Relaxed structures from a DFT study of Mo at the coincidence interface of Ru(0001) with O-terminated α-quartz SiO2(0001)

They can include metastable forms and reference structures, such as a clean host or a free molecule. Learned potentials proposed many of the starting structures, and made any amorphous part.

A periodic cell (MoO48Ru90Si20), relaxed in r2SCAN with the first 25 atoms held:
159
Lattice="9.4652 2.342 0 -6.7608 7.0261 0 0.3336 -0.0335 25.4261" pbc="T T T"
Si 2.09 1.326 21.896
Si 6.592 3.058 21.914
Si 3.557 6.033 21.892
Si -1.089 5.077 21.99
O 6.552 4.449 22.728
O 3.452 4.636 22.679
O 1.813 2.608 22.83
O -4.709 7.048 22.891
O 6.249 1.89 23.028
O -1.665 6.231 23.013
O 3.222 7.204 22.991
O -0.812 3.856 23.058
Ru -3.401 7.061 24.588
Ru -0.599 7.055 24.646
Ru 7.449 2.318 24.739
Ru -0.624 2.4 24.715
Ru 2.076 2.408 24.726
Ru 4.856 2.367 24.683
Ru -1.95 4.682 24.677
Ru 0.694 4.678 24.705
Ru 3.458 4.68 24.659
Ru 6.185 4.686 24.655
Ru 2.101 7.044 24.679
Ru -5.979 7.071 24.673
Ru 4.692 7.06 24.674
Ru 1.759 0.83 1.289
Ru -2.324 3.175 1.299
Ru 0.397 3.172 1.325
Ru 3.113 3.177 1.306
Ru 5.802 3.2 1.314
Ru 8.518 3.174 1.297
Ru -3.665 5.535 1.265
Ru -0.966 5.539 1.287
Ru 1.748 5.516 1.28
Ru 4.458 5.522 1.28
Ru -2.306 7.855 1.28
Ru 0.395 7.86 1.329
Ru 3.083 7.869 1.311
Ru -0.964 2.395 3.445
Ru 1.754 2.396 3.433
Ru 4.444 2.397 3.433
Ru 7.159 2.407 3.444
Ru -2.326 4.742 3.42
Ru 0.398 4.746 3.426
Ru 3.098 4.738 3.438
Ru 5.789 4.747 3.446
Ru -6.368 7.09 3.438
Ru -3.66 7.081 3.432
Ru -0.964 7.082 3.434
Ru 1.744 7.073 3.434
Ru 4.454 7.08 3.426
Ru 1.747 0.829 5.577
Ru -2.32 3.175 5.567
Ru 0.392 3.176 5.574
Ru 3.097 3.176 5.581
Ru 5.795 3.176 5.58
Ru 8.504 3.171 5.582
Ru -3.672 5.519 5.577
Ru -0.964 5.518 5.567
Ru 1.739 5.513 5.574
Ru 4.445 5.521 5.577
Ru -2.316 7.856 5.572
Ru 0.388 7.854 5.565
Ru 3.094 7.858 5.581
Ru -0.969 2.386 7.694
Ru 1.74 2.381 7.709
Ru 4.445 2.384 7.719
Ru 7.146 2.387 7.702
Ru -2.318 4.732 7.698
Ru 0.372 4.733 7.71
Ru 3.099 4.73 7.713
Ru 5.786 4.723 7.729
Ru -6.364 7.081 7.714
Ru -3.665 7.074 7.724
Ru -0.973 7.078 7.71
Ru 1.733 7.076 7.706
Ru 4.451 7.069 7.71
Ru -2.331 3.141 9.812
Ru 0.368 3.151 9.82
Ru 8.483 3.176 9.827
Ru 1.741 5.505 9.828
Ru 0.359 7.844 9.849
Ru 3.089 7.834 9.808
Ru 1.774 0.812 9.871
Ru 3.102 3.181 9.85
Ru 5.793 3.174 9.879
Ru -3.664 5.514 9.864
Ru -0.986 5.531 9.864
Ru 4.453 5.493 9.892
Ru -2.333 7.831 9.889
Ru 0.381 4.685 11.819
Ru -6.427 7.032 11.817
Ru 1.688 7.064 11.84
Ru -0.946 2.371 11.875
Ru 1.699 2.397 11.855
Ru 4.423 2.448 11.887
Ru 7.243 2.398 11.902
Ru -2.34 4.6 11.861
Ru 3.009 4.707 11.908
Ru 4.436 7.135 11.866
Ru -3.722 6.958 12.041
Ru -0.892 7.048 11.999
Mo 5.645 4.723 12.202
O -2.226 8.061 13.454
O -3.027 3.601 13.625
O 1.626 4.41 13.585
O 0.507 6.788 13.617
O 2.16 9.166 13.623
O 4.474 3.601 13.701
O -4.505 5.736 13.724
O -0.778 2.374 13.849
Si -0.254 1.06 14.618
Si 4.675 2.234 14.613
Si 1.148 5.632 14.577
Si -3.655 4.705 14.657
O 1.307 1.312 15.008
O 6.155 2.41 15.186
O -2.458 5.457 15.432
O 2.382 6.314 15.353
O 0.119 5.064 15.674
O 4.95 6.201 15.72
O 3.671 1.882 15.815
O 8.524 3.025 16.042
Si 2.178 1.498 16.352
Si 7.053 2.589 16.517
Si -1.277 5.041 16.468
Si 3.528 6.131 16.469
O -1.521 3.569 17.068
O 3.354 4.709 17.198
O 1.681 2.712 17.3
O -4.642 7.185 17.252
O 0.243 8.195 17.257
O 6.522 3.74 17.52
O 3.465 7.288 17.572
O -1.285 6.101 17.679
Si -2.223 2.675 18.216
Si 2.387 3.87 18.182
Si -5.422 6.243 18.324
Si -0.675 7.433 18.341
O 1.234 4.795 18.843
O 4.853 1.299 18.856
O 6.09 5.862 18.955
O 2.714 9.246 18.965
O -1.121 2.209 19.304
O 3.259 3.278 19.391
O -4.344 5.866 19.48
O 0.296 7.115 19.584
Si 4.292 2.238 20.045
Si -0.424 0.969 20.074
Si -3.576 4.599 20.14
Si 1.144 5.842 20.078
O 2.621 6.216 20.578
O 5.504 3.046 20.722
O 0.952 1.406 20.763
O -2.12 4.957 20.758
O 3.533 1.351 21.159
O 8.031 2.755 21.212
O 0.376 5.285 21.376
O 5.043 6.334 21.351

A periodic cell (MoO48Ru90Si20), relaxed in r2SCAN with the first 25 atoms held:
159
Lattice="9.4652 2.342 0 -6.7608 7.0261 0 0.3336 -0.0335 25.4261" pbc="T T T"
Si 2.09 1.326 21.896
Si 6.592 3.058 21.914
Si 3.557 6.033 21.892
Si -1.089 5.077 21.99
O 6.552 4.449 22.728
O 3.452 4.636 22.679
O 1.813 2.608 22.83
O -4.709 7.048 22.891
O 6.249 1.89 23.028
O -1.665 6.231 23.013
O 3.222 7.204 22.991
O -0.812 3.856 23.058
Ru -3.401 7.061 24.588
Ru -0.599 7.055 24.646
Ru 7.449 2.318 24.739
Ru -0.624 2.4 24.715
Ru 2.076 2.408 24.726
Ru 4.856 2.367 24.683
Ru -1.95 4.682 24.677
Ru 0.694 4.678 24.705
Ru 3.458 4.68 24.659
Ru 6.185 4.686 24.655
Ru 2.101 7.044 24.679
Ru -5.979 7.071 24.673
Ru 4.692 7.06 24.674
Ru 1.755 0.838 1.289
Ru -2.325 3.183 1.298
Ru 0.394 3.18 1.321
Ru 3.11 3.184 1.304
Ru 5.8 3.206 1.316
Ru 8.515 3.182 1.294
Ru -3.668 5.543 1.263
Ru -0.968 5.545 1.286
Ru 1.746 5.524 1.279
Ru 4.454 5.529 1.28
Ru -2.308 7.862 1.278
Ru 0.392 7.867 1.327
Ru 3.08 7.876 1.31
Ru 0.387 0.082 3.432
Ru 1.745 2.411 3.429
Ru 4.437 2.414 3.433
Ru 7.15 2.425 3.44
Ru -2.33 4.761 3.416
Ru 0.39 4.763 3.421
Ru 3.09 4.756 3.436
Ru 5.783 4.764 3.43
Ru -3.667 7.101 3.429
Ru -0.97 7.102 3.431
Ru 1.735 7.091 3.432
Ru 4.446 7.098 3.423
Ru -0.971 2.413 3.457
Ru 1.734 0.861 5.588
Ru -2.329 3.204 5.561
Ru 0.378 3.204 5.57
Ru 3.084 3.203 5.572
Ru 5.781 3.2 5.592
Ru 8.491 3.201 5.569
Ru -0.976 5.546 5.577
Ru 1.73 5.545 5.57
Ru 4.429 5.549 5.567
Ru -3.685 5.55 5.566
Ru -2.329 7.886 5.569
Ru 0.373 7.885 5.565
Ru 3.083 7.887 5.576
Ru 0.378 0.097 7.7
Ru -0.984 2.427 7.713
Ru 1.718 2.419 7.706
Ru 4.427 2.417 7.73
Ru 7.13 2.429 7.705
Ru -2.33 4.777 7.685
Ru 0.364 4.773 7.693
Ru 3.078 4.769 7.714
Ru 5.765 4.758 7.686
Ru -3.679 7.126 7.721
Ru -0.995 7.124 7.71
Ru 1.718 7.122 7.704
Ru 4.425 7.103 7.702
Ru -2.348 3.195 9.771
Ru 0.326 3.183 9.827
Ru 8.469 3.255 9.842
Ru 4.406 5.541 9.849
Ru -3.697 5.579 9.823
Ru -0.984 5.58 9.832
Ru 1.733 5.56 9.82
Ru 0.348 7.888 9.841
Ru 3.065 7.89 9.806
Ru 1.737 0.866 9.875
Ru 3.075 3.224 9.853
Ru 5.77 3.201 9.875
Ru -2.348 7.888 9.909
Ru 0.32 0.056 11.832
Ru -2.317 4.714 11.791
Ru 0.379 4.736 11.812
Ru 1.68 7.135 11.846
Ru 4.434 7.162 11.837
Ru 1.672 2.429 11.867
Ru 7.159 2.463 11.882
Ru 2.97 4.755 11.911
Ru 5.794 4.802 11.872
Ru 4.4 2.573 11.953
Ru -3.75 7.018 12.032
Ru -0.875 7.071 12.003
Mo -1.052 2.503 12.29
O -2.214 8.015 13.388
O -2.762 3.547 13.521
O 1.533 4.469 13.567
O -4.397 5.609 13.672
O 0.518 6.886 13.658
O 2.462 9.034 13.704
O 4.065 3.399 13.827
O -0.628 2.213 14.094
Si 4.652 2.139 14.635
Si -3.538 4.56 14.573
Si 1.132 5.692 14.591
Si -0.059 0.841 14.774
O 6.183 2.455 15.058
O 1.472 1.148 15.17
O 2.424 6.275 15.348
O -2.457 5.368 15.455
O 5.013 6.005 15.549
O 0.119 5.13 15.709
O 3.863 1.657 15.956
O 8.583 2.805 16.11
Si 7.033 2.511 16.444
Si 3.637 6.114 16.39
Si 2.335 1.476 16.486
Si -1.272 4.998 16.5
O -1.466 3.5 17.059
O 0.095 8.105 17.142
O 1.811 2.816 17.215
O 3.467 4.794 17.286
O 6.543 3.681 17.446
O 3.678 7.379 17.368
O -4.548 7.317 17.548
O -1.349 6.019 17.746
Si -2.186 2.584 18.182
Si 2.455 3.929 18.192
Si -0.731 7.39 18.325
Si -5.365 6.205 18.379
O 1.262 4.812 18.838
O 4.832 1.276 18.876
O 6.144 5.761 18.963
O 2.718 9.07 19.042
O -1.075 2.078 19.237
O 3.27 3.286 19.413
O -4.327 5.749 19.526
O 0.309 7.13 19.53
Si -0.406 0.872 20.079
Si 4.296 2.233 20.056
Si 1.146 5.867 20.067
Si -3.545 4.49 20.151
O 2.624 6.237 20.576
O 0.968 1.361 20.744
O 5.523 3.039 20.709
O -2.102 4.887 20.762
O 3.543 1.359 21.18
O 8.04 2.735 21.239
O 0.368 5.325 21.366
O 5.058 6.251 21.36

A slab (MoO48Ru90Si20), relaxed in r2SCAN with the first 25 atoms held:
159
Lattice="9.4652 2.342 0 -6.7608 7.0261 0 0 0 37.14" pbc="T T F"
Si 2.09 1.326 15.209
Si 6.592 3.058 15.228
Si 3.557 6.033 15.206
Si -1.089 5.077 15.303
O 6.552 4.449 16.041
O 3.452 4.636 15.992
O 1.813 2.608 16.143
O -4.709 7.048 16.205
O 6.249 1.89 16.342
O -1.665 6.231 16.326
O 3.222 7.204 16.305
O -0.812 3.856 16.372
Ru -3.401 7.061 17.901
Ru -0.624 2.4 18.028
Ru 2.076 2.408 18.04
Ru 4.856 2.367 17.996
Ru -1.95 4.682 17.99
Ru 0.694 4.678 18.018
Ru 3.458 4.68 17.973
Ru 6.185 4.686 17.969
Ru 2.101 7.044 17.993
Ru -5.979 7.071 17.987
Ru -0.599 7.055 17.959
Ru 4.692 7.06 17.988
Ru 7.449 2.318 18.052
O -1.026 1.622 6.496
O 3.569 2.665 6.604
O -4.175 4.889 6.571
O 0.578 6.059 6.556
O -0.006 7.23 7.498
O -1.488 2.717 7.586
O 3.103 3.803 7.645
O -4.785 6.006 7.563
Si -0.609 1.426 8.046
Si 4.047 2.577 8.148
Si 0.899 6.043 8.141
Si -3.846 4.815 8.151
O 0.891 1.578 8.555
O 5.56 2.835 8.576
O 2.342 6.383 8.731
O -2.42 5.198 8.75
O 8.152 2.682 9
O 4.932 6.062 9.121
O 3.424 1.507 9.182
O 0.186 5.005 9.151
Si 6.696 2.538 9.676
Si 1.922 1.338 9.766
Si -1.274 4.866 9.829
Si 3.467 5.97 9.804
O -0.183 8.069 10.274
O -1.436 3.364 10.4
O 3.21 4.478 10.377
O -4.973 6.907 10.442
O 1.647 2.444 10.917
O 6.555 3.589 10.902
O -1.411 5.904 11.068
O 3.396 6.968 11.07
Si 2.36 3.742 11.549
Si -2.2 2.536 11.562
Si -0.808 7.317 11.563
Si -5.544 6.022 11.675
O 1.245 4.707 12.207
O -1.981 8.202 12.214
O 6.136 5.783 12.269
O 2.641 9.065 12.369
O -1.115 2.094 12.668
O 3.359 3.32 12.732
O -4.346 5.785 12.749
O 0.354 7.097 12.669
Si 1.145 5.861 13.34
Si -0.417 0.86 13.432
Si 4.317 2.203 13.368
Si -3.562 4.538 13.433
O 2.601 6.241 13.905
O 0.985 1.334 14.048
O 5.573 2.99 13.991
O -2.129 4.923 14.083
O 3.552 1.375 14.519
O 8.068 2.718 14.624
O 5.039 6.295 14.645
O 0.337 5.393 14.656
Ru -0.611 0.802 20.037
Ru 2.095 0.801 20.028
Ru -1.986 3.145 20.041
Ru 3.447 3.147 20.047
Ru -3.329 5.505 20.004
Ru -0.628 5.506 20.025
Ru 2.084 5.487 20.019
Ru 4.794 5.492 20.02
Ru -1.967 7.825 20.019
Ru 3.419 7.838 20.049
Ru 0.734 3.143 20.063
Ru 6.14 3.169 20.056
Ru 0.733 7.83 20.069
Ru -0.624 2.37 22.188
Ru 2.09 2.37 22.178
Ru 4.782 2.37 22.17
Ru 7.498 2.38 22.189
Ru -1.986 4.719 22.157
Ru 0.739 4.719 22.167
Ru 3.438 4.716 22.177
Ru 6.13 4.724 22.18
Ru 2.083 7.049 22.177
Ru -6.029 7.063 22.182
Ru -3.318 7.057 22.163
Ru -0.625 7.055 22.168
Ru 4.791 7.053 22.166
Ru -0.619 0.812 24.335
Ru 2.09 0.813 24.318
Ru -1.977 3.156 24.314
Ru 0.736 3.156 24.317
Ru 3.435 3.156 24.321
Ru 6.134 3.157 24.319
Ru -3.327 5.5 24.316
Ru -0.625 5.493 24.312
Ru 2.085 5.495 24.323
Ru 4.786 5.497 24.321
Ru -1.971 7.836 24.32
Ru 0.731 7.832 24.314
Ru 3.435 7.831 24.318
Ru -0.62 2.384 26.451
Ru 2.076 2.37 26.455
Ru 4.79 2.374 26.456
Ru 7.483 2.369 26.452
Ru -1.976 4.716 26.453
Ru 0.729 4.714 26.453
Ru 3.436 4.716 26.463
Ru 6.147 4.712 26.452
Ru -6.02 7.053 26.45
Ru -3.323 7.061 26.455
Ru -0.618 7.054 26.453
Ru 2.084 7.067 26.452
Ru 4.786 7.06 26.455
Mo -0.62 0.812 28.632
Ru 2.095 0.818 28.598
Ru 3.427 3.149 28.592
Ru -1.983 3.161 28.598
Ru 0.747 3.158 28.599
Ru 6.131 3.166 28.599
Ru -3.329 5.503 28.597
Ru -0.624 5.489 28.596
Ru 2.083 5.507 28.591
Ru 4.798 5.492 28.59
Ru -1.963 7.839 28.598
Ru 0.731 7.827 28.598
Ru 3.432 7.825 28.599
Ru 2.081 2.37 30.649
Ru 4.773 2.382 30.641
Ru -1.99 4.723 30.642
Ru 0.746 4.725 30.641
Ru 3.436 4.718 30.636
Ru 6.147 4.715 30.648
Ru -0.617 7.04 30.642
Ru 4.788 7.042 30.642
Ru -3.31 7.072 30.642
Ru 2.083 7.065 30.647
Ru -0.62 2.384 30.657
Ru 7.484 2.372 30.657
Ru -6.022 7.053 30.657

A slab (MoO48Ru90Si20), relaxed in r2SCAN with the first 25 atoms held:
159
Lattice="9.4652 2.342 0 -6.7608 7.0261 0 0 0 37.14" pbc="T T F"
Si 2.09 1.326 15.209
Si 6.592 3.058 15.228
Si 3.557 6.033 15.206
Si -1.089 5.077 15.303
O 6.552 4.449 16.041
O 3.452 4.636 15.992
O 1.813 2.608 16.143
O -4.709 7.048 16.205
O 6.249 1.89 16.342
O -1.665 6.231 16.326
O 3.222 7.204 16.305
O -0.812 3.856 16.372
Ru -3.401 7.061 17.901
Ru -0.624 2.4 18.028
Ru 2.076 2.408 18.04
Ru 4.856 2.367 17.996
Ru -1.95 4.682 17.99
Ru 0.694 4.678 18.018
Ru 3.458 4.68 17.973
Ru 6.185 4.686 17.969
Ru 2.101 7.044 17.993
Ru -5.979 7.071 17.987
Ru -0.599 7.055 17.959
Ru 4.692 7.06 17.988
Ru 7.449 2.318 18.052
O -1.025 1.618 6.496
O 3.571 2.663 6.605
O -4.176 4.89 6.572
O 0.576 6.062 6.558
O -0.006 7.232 7.502
O -1.486 2.714 7.586
O 3.105 3.801 7.646
O -4.784 6.007 7.566
Si -0.607 1.424 8.047
Si 4.05 2.575 8.149
Si 0.899 6.045 8.143
Si -3.845 4.816 8.152
O 0.893 1.576 8.554
O 5.562 2.835 8.576
O 2.342 6.383 8.731
O -2.418 5.197 8.75
O 8.155 2.681 9.002
O 4.933 6.062 9.123
O 3.426 1.507 9.184
O 0.187 5.006 9.153
Si 6.698 2.538 9.677
Si 1.924 1.337 9.766
Si -1.273 4.866 9.831
Si 3.467 5.97 9.805
O -0.182 8.069 10.275
O -1.436 3.364 10.401
O 3.21 4.479 10.378
O -4.972 6.907 10.444
O 1.647 2.445 10.916
O 6.556 3.588 10.903
O -1.411 5.905 11.069
O 3.395 6.969 11.071
Si 2.36 3.742 11.549
Si -2.2 2.537 11.563
Si -0.808 7.317 11.564
Si -5.545 6.022 11.676
O 1.245 4.707 12.207
O -1.981 8.202 12.215
O 6.136 5.783 12.269
O 2.641 9.066 12.369
O -1.115 2.095 12.67
O 3.359 3.319 12.732
O 0.354 7.097 12.67
O -4.347 5.785 12.75
Si 1.145 5.861 13.34
Si -0.417 0.86 13.433
Si 4.317 2.203 13.368
Si -3.562 4.538 13.434
O 2.601 6.241 13.905
O 0.985 1.334 14.048
O 5.573 2.99 13.991
O -2.129 4.923 14.083
O 3.552 1.375 14.519
O 8.068 2.717 14.624
O 5.04 6.294 14.645
O 0.337 5.393 14.656
Ru -0.611 0.801 20.035
Ru 2.095 0.801 20.029
Ru -1.986 3.145 20.041
Ru 3.448 3.148 20.047
Ru -3.329 5.505 20.005
Ru -0.628 5.506 20.026
Ru 2.084 5.486 20.019
Ru 4.793 5.492 20.02
Ru -1.967 7.826 20.02
Ru 3.419 7.838 20.049
Ru 0.734 3.143 20.062
Ru 6.139 3.169 20.056
Ru 0.732 7.831 20.069
Ru -0.624 2.371 22.184
Ru 2.091 2.371 22.175
Ru 4.785 2.371 22.173
Ru 7.498 2.381 22.185
Ru -1.985 4.718 22.159
Ru 0.738 4.717 22.171
Ru 3.437 4.716 22.183
Ru 6.129 4.724 22.177
Ru 2.083 7.048 22.175
Ru -6.029 7.064 22.179
Ru -3.32 7.057 22.165
Ru -0.624 7.057 22.17
Ru 4.789 7.055 22.169
Ru -0.619 0.813 24.322
Ru 2.085 0.81 24.324
Ru -1.971 3.155 24.32
Ru 0.73 3.155 24.323
Ru 3.436 3.156 24.319
Ru 6.139 3.154 24.325
Ru -3.327 5.5 24.316
Ru -0.625 5.495 24.313
Ru 2.083 5.496 24.321
Ru 4.787 5.499 24.319
Ru -1.972 7.836 24.321
Ru 0.731 7.84 24.32
Ru 3.435 7.837 24.323
Ru 4.793 2.377 26.45
Ru -1.976 4.716 26.45
Ru 0.73 4.711 26.447
Ru 6.14 4.712 26.448
Ru -0.618 7.055 26.45
Ru 2.089 7.062 26.449
Ru 4.782 7.062 26.449
Ru -0.618 2.375 26.46
Ru 2.078 2.378 26.451
Ru 7.49 2.377 26.46
Ru 3.436 4.716 26.462
Ru -6.031 7.056 26.459
Ru -3.324 7.061 26.452
Ru -0.62 0.813 28.599
Ru 2.082 0.812 28.589
Ru -1.97 3.154 28.589
Ru 0.737 3.16 28.603
Ru 3.435 3.157 28.603
Ru 6.134 3.158 28.603
Ru -3.325 5.502 28.586
Ru -0.624 5.494 28.584
Ru 2.086 5.498 28.602
Ru 4.788 5.495 28.601
Ru -1.967 7.838 28.585
Ru 0.732 7.843 28.589
Ru 3.438 7.833 28.603
Ru 2.062 2.36 30.649
Ru 4.805 2.353 30.648
Ru -1.98 4.701 30.634
Ru 0.702 4.714 30.648
Ru 6.166 4.706 30.648
Ru -3.335 7.075 30.634
Ru -0.603 7.061 30.634
Ru 2.082 7.086 30.647
Ru 4.799 7.085 30.648
Ru -0.615 2.392 30.651
Ru 7.475 2.373 30.651
Mo 3.436 4.718 30.651
Ru -6.018 7.046 30.65
